Relaxed point defects in Ba2Hf7O16 (R-3)

Each is one defect in a periodic cell, named by the atoms that it adds and removes. Nearby atoms may have rearranged, and its site needn't be the most stable one. Unless it was free, the lattice is the bulk crystal's, which may come from another functional.

One O vacancy (Ba8Hf28O63), relaxed in r2SCAN:
99
Lattice="-6.4371 -3.7165 9.0092 0 7.4329 9.0092 0 0 -27.0277" pbc="T T T"
Hf 0 0 -27.021
O -0.836 1.594 -23.319
Hf -0.874 1.841 -21.173
O 0 0 -20.725
O -0.011 3.716 -20.72
O -1.517 1.832 -19.244
Ba -3.215 -1.857 -18.032
Ba 0 0 -18.028
Hf -3.207 1.848 -18.007
Ba -0.001 3.713 -18.032
O -5.558 -2.25 -16.801
O -2.329 0.366 -16.784
O -2.341 3.321 -16.801
O -0.003 3.72 -15.333
Hf -5.236 -1.678 -14.87
Hf -1.992 -0.22 -14.857
Hf -2.025 3.904 -14.878
O -4.188 0.334 -14.294
O -1.349 1.742 -14.342
O -4.045 3.441 -14.308
O -0.963 5.912 -14.31
O -5.007 -1.789 -12.719
O -2.251 -0.328 -12.71
O -1.779 3.765 -12.738
Hf -4.385 0.188 -12.16
Hf -4.085 3.695 -12.158
Hf -1.157 5.755 -12.164
Hf -1.182 1.681 -12.143
O 0 0 -11.651
O -3.215 1.856 -11.702
O -3.212 5.566 -11.711
O -4.058 -0.37 -10.22
O -0.873 2.26 -10.222
O -4.73 3.688 -10.227
O -0.829 5.203 -10.235
Hf -3.233 -1.863 -8.998
Ba 0 0 -9.007
Ba -3.218 1.858 -8.999
O -4.956 -1.882 -7.775
O -2.353 -0.399 -7.786
O -5.606 2.222 -7.792
O -1.706 3.745 -7.792
O 0 0 -6.309
O -3.217 1.859 -6.332
O -3.22 5.571 -6.324
Hf -2.035 0.169 -5.858
Hf -5.273 1.657 -5.861
Hf -2.369 3.727 -5.869
Hf -5.632 -1.881 -5.848
O -4.055 -0.257 -5.285
O -0.957 2.209 -5.299
O -4.638 3.643 -5.301
O -0.834 5.394 -5.333
O -5.596 -1.603 -3.701
O -1.789 0.069 -3.707
O -5.483 1.514 -3.709
O -2.372 4.01 -3.728
Hf -4.081 -0.013 -3.151
Hf -4.406 3.553 -3.155
Hf -1.157 2.047 -3.149
Hf -0.865 5.569 -3.134
O -3.222 -1.86 -2.693
O -3.214 1.868 -2.701
O 0 3.72 -2.693
O -4.728 -0.017 -1.211
O -0.829 1.493 -1.218
O -4.092 4.114 -1.226
O -1.52 5.547 -1.213
Ba -3.219 -1.858 0.011
Hf -6.434 0.015 0.012
Ba -3.221 1.861 -0.014
Ba 0 3.717 0.011
O -5.606 -1.479 1.224
O -1.71 0.028 1.217
O -5.589 1.516 1.234
O -2.391 4.083 1.217
O -3.214 1.859 2.685
O -0.002 3.717 2.677
Hf -2.366 0.021 3.148
Hf -2.044 3.518 3.14
Hf -5.274 -2.039 3.151
Hf -5.251 2.101 3.161
O -4.632 -0.077 3.724
O -4.254 4.013 3.676
O -1.435 5.499 3.711
O -5.483 -2.202 5.302
O -2.384 0.275 5.3
O -5.027 1.931 5.308
O -2.287 3.374 5.281
Hf -4.408 -0.175 5.859
Hf -4.391 3.9 5.876
Hf -1.194 5.407 5.86
O -4.087 0.387 7.798
O -4.044 3.343 7.796
O -0.878 5.968 7.792
O -4.915 1.878 10.233
O -3.218 5.573 11.687
Hf -5.566 1.87 12.16
O -5.602 2.133 14.311
